Relaxed surfaces of PbSc3Te2 (Immm)

Miller indices refer to the conventional cell with roughly a = 4.2 Å, b = 5.9 Å, c = 12.6 Å. A slab's termination, or an adsorbate's site, needn't be the most stable one. Unless it was free, the lattice is the bulk crystal's, which may come from another functional.

A (103) slab (5 Pb, 15 Sc and 10 Te atoms), relaxed in r2SCAN+rVV10:
30
Lattice="5.8789 0 0 -2.9394 8.8451 0 0 0 26.7993" pbc="T T F"
Pb 0 0.019 7.255
Te 2.939 2.971 7.397
Te 0 5.864 7.358
Sc 0 2.865 7.705
Sc 2.939 5.987 7.687
Sc 0 8.843 7.663
Sc 2.939 8.797 10.325
Sc 2.939 3.002 10.45
Sc 0 5.909 10.399
Te 2.939 0.024 10.503
Te 0 2.937 10.511
Pb 2.939 5.903 10.491
Sc 2.939 0.04 13.44
Sc 0 2.954 13.4
Pb 2.939 2.954 13.4
Te 0 5.912 13.43
Sc 2.939 5.868 13.359
Te 2.939 8.841 13.37
Pb 2.939 0.005 16.309
Sc 2.939 2.906 16.349
Te 0 2.971 16.288
Te 2.939 5.884 16.296
Sc -2.939 8.844 16.4
Sc 0 5.956 16.475
Sc 0 3.043 19.095
Sc 2.939 5.91 19.137
Sc 0 8.766 19.112
Te 0 0.044 19.441
Te 2.939 2.937 19.403
Pb 0 5.889 19.544

A (010) slab (5 Pb, 15 Sc and 10 Te atoms), relaxed in r2SCAN+rVV10:
30
Lattice="4.1676 0 0 0 12.5148 0 0 0 26.6577" pbc="T T F"
Pb 0 0 7.27
Te 0 4.175 7.282
Te 0 8.34 7.282
Sc 2.084 1.99 7.6
Sc 2.084 10.525 7.6
Sc 2.084 6.257 7.676
Sc 0 4.235 10.339
Sc 0 8.28 10.339
Sc 0 0 10.363
Te 2.084 2.109 10.423
Te 2.084 10.406 10.423
Pb 2.084 6.257 10.454
Pb 0 0 13.329
Sc 2.084 2.023 13.329
Te 0 4.159 13.329
Sc 2.084 6.257 13.329
Te 0 8.356 13.329
Sc 2.084 10.492 13.329
Te 2.084 2.109 16.235
Pb 2.084 6.257 16.204
Te 2.084 10.406 16.235
Sc 0 0 16.295
Sc 0 4.235 16.319
Sc 0 8.28 16.319
Sc 2.084 6.257 18.982
Sc 2.084 1.99 19.058
Sc 2.084 10.525 19.058
Pb 0 0 19.388
Te 0 4.175 19.376
Te 0 8.34 19.376

A (105) slab (5 Pb, 15 Sc and 10 Te atoms), relaxed in r2SCAN+rVV10:
30
Lattice="5.8789 0 0 -2.9394 12.1537 0 0 0 24.9481" pbc="T T F"
Te 0 2.313 7.273
Sc 2.939 2.56 7.713
Pb 2.939 5.323 7.975
Sc 0 5.031 8.419
Te 0 7.929 8.835
Sc 2.939 7.866 9.258
Te 2.939 10.751 9.475
Sc 0 10.677 9.776
Sc 0 1.482 10.117
Pb 2.939 1.399 10.288
Sc 2.939 4.31 10.857
Te 0 4.301 11.184
Sc 0 7.197 11.785
Te 2.939 7.1 11.964
Pb 0 10.016 12.474
Sc 2.939 10.016 12.474
Te 0 0.778 12.984
Sc 2.939 0.682 13.163
Te 2.939 3.577 13.764
Sc 0 3.569 14.091
Pb 0 6.48 14.66
Sc 2.939 6.397 14.831
Sc 0 9.355 15.172
Te 2.939 9.281 15.474
Sc 0 0.012 15.69
Te 0 12.103 16.113
Sc 2.939 2.848 16.529
Pb 0 2.555 16.973
Sc 0 5.319 17.235
Te 2.939 5.565 17.675

A (031) slab (12 Pb, 36 Sc and 24 Te atoms), relaxed in r2SCAN+rVV10:
72
Lattice="8.3353 0 0 2.0838 19.0009 0 0 0 26.5162" pbc="T T F"
Te 2.139 10.462 7.567
Te 6.197 10.463 7.567
Sc 8.336 12.118 7.83
Pb 2.077 6.446 8.166
Pb 6.258 6.443 8.165
Sc 8.334 8.466 8.24
Sc 4.169 8.439 8.272
Te 2.085 2.404 8.911
Te 6.25 2.415 8.908
Sc 4.165 4.592 8.92
Sc 8.339 4.576 8.923
Te 4.167 17.403 9.593
Te 8.335 17.367 9.581
Sc 8.319 0.483 9.749
Sc 4.183 0.484 9.75
Pb 4.167 13.328 10.14
Pb 8.335 13.375 10.325
Sc 2.142 15.369 10.322
Sc 6.192 15.37 10.322
Sc 2.127 11.286 10.478
Sc 6.208 11.287 10.479
Te 4.168 9.159 11.015
Te 8.335 9.16 11.008
Sc 2.082 7.035 11.137
Sc 6.253 7.031 11.136
Te 4.167 4.998 11.722
Te 8.337 4.999 11.723
Sc 2.084 2.874 11.896
Sc 6.252 2.876 11.898
Pb 4.171 0.932 12.507
Pb 8.333 0.931 12.506
Sc 4.168 17.906 12.583
Sc 8.335 17.887 12.574
Te 2.085 15.821 13.11
Te 6.249 15.821 13.111
Sc 4.167 13.731 13.211
Sc 8.336 13.725 13.305
Te 2.082 11.635 13.406
Te 6.254 11.636 13.405
Sc 4.168 9.569 13.942
Sc 8.335 9.551 13.933
Pb 2.086 7.525 14.01
Pb 6.249 7.524 14.009
Sc 4.167 5.579 14.619
Sc 8.335 5.582 14.62
Te 2.082 3.457 14.794
Te 6.252 3.458 14.794
Sc 4.166 1.424 15.38
Sc 8.337 1.421 15.38
Te 4.168 18.297 15.508
Te 8.335 18.297 15.502
Sc 2.041 16.17 16.038
Sc 6.295 16.17 16.037
Sc 2.026 12.088 16.195
Sc 6.311 12.087 16.194
Pb 4.168 14.082 16.192
Pb 8.335 14.128 16.377
Sc 2.1 7.973 16.767
Sc 6.236 7.972 16.766
Te 4.168 10.089 16.935
Te 8.336 10.053 16.924
Sc 2.08 3.879 17.593
Sc 6.255 3.864 17.596
Te 4.169 6.04 17.609
Te 8.334 6.052 17.605
Sc 6.25 0.017 18.244
Sc 4.169 18.991 18.276
Pb 4.161 2.013 18.351
Pb 8.342 2.009 18.351
Sc 4.167 15.339 18.686
Te 2.028 16.995 18.949
Te 6.306 16.993 18.95

A (031) slab (6 Pb, 18 Sc and 12 Te atoms), relaxed in r2SCAN+rVV10 with the first 14 atoms held:
36
Lattice="4.1676 0 0 2.0838 19.0009 0 0 0 26.1851" pbc="T T F"
Te 4.168 5.011 10.991
Sc 2.084 2.896 11.322
Pb 4.168 0.909 11.633
Sc 4.168 17.924 11.944
Te 2.084 15.809 12.275
Sc 4.168 13.728 12.601
Te 2.084 11.648 12.927
Sc 4.168 9.533 13.258
Pb 2.084 7.546 13.569
Sc 4.168 5.56 13.88
Te 2.084 3.445 14.211
Sc 4.168 1.364 14.537
Te 4.168 18.284 14.863
Sc 2.084 16.17 15.194
Pb 2.084 6.505 7.495
Sc 4.168 8.371 7.734
Te 2.084 2.453 8.237
Sc 4.168 4.59 8.224
Sc 4.168 0.464 8.908
Te 4.168 17.364 8.886
Pb 4.168 13.253 9.469
Sc 2.084 15.276 9.501
Sc 2.084 11.343 10.08
Te 4.168 9.202 10.394
Sc 2.084 7.095 10.618
Pb 4.168 14.149 15.422
Sc 2.084 12.163 15.985
Sc 2.084 7.952 16.296
Te 4.168 10.023 16.276
Sc 2.084 3.777 17.009
Te 4.168 5.957 16.956
Pb 4.168 1.87 17.614
Sc 4.168 18.859 17.619
Sc 4.168 14.604 18.194
Te 2.084 16.778 18.195
Te 2.084 12.754 18.814

A (101) slab (4 Pb, 12 Sc and 8 Te atoms), relaxed in r2SCAN+rVV10:
24
Lattice="5.8789 0 0 -2.9394 6.5952 0 0 0 29.4459" pbc="T T F"
Te 2.939 2.585 7.357
Sc 0 2.46 7.801
Pb 2.939 6.429 8.599
Sc 2.939 0.163 8.961
Sc 2.939 3.945 10.036
Te 0 4.008 10.151
Sc 0 1.248 11.343
Te 2.939 1.367 11.537
Pb 2.939 5.261 12.672
Sc 0 5.278 12.784
Te 0 2.598 14.025
Sc 2.939 2.76 14.154
Sc 2.939 6.48 15.292
Te 2.939 0.047 15.421
Sc 0 3.962 16.661
Pb 2.939 3.979 16.774
Te 0 1.277 17.909
Sc 2.939 1.397 18.103
Te 0 5.232 19.295
Sc 2.939 5.295 19.41
Sc 0 2.481 20.485
Pb 2.939 2.811 20.847
Sc 2.939 0.185 21.645
Te 0 0.06 22.089
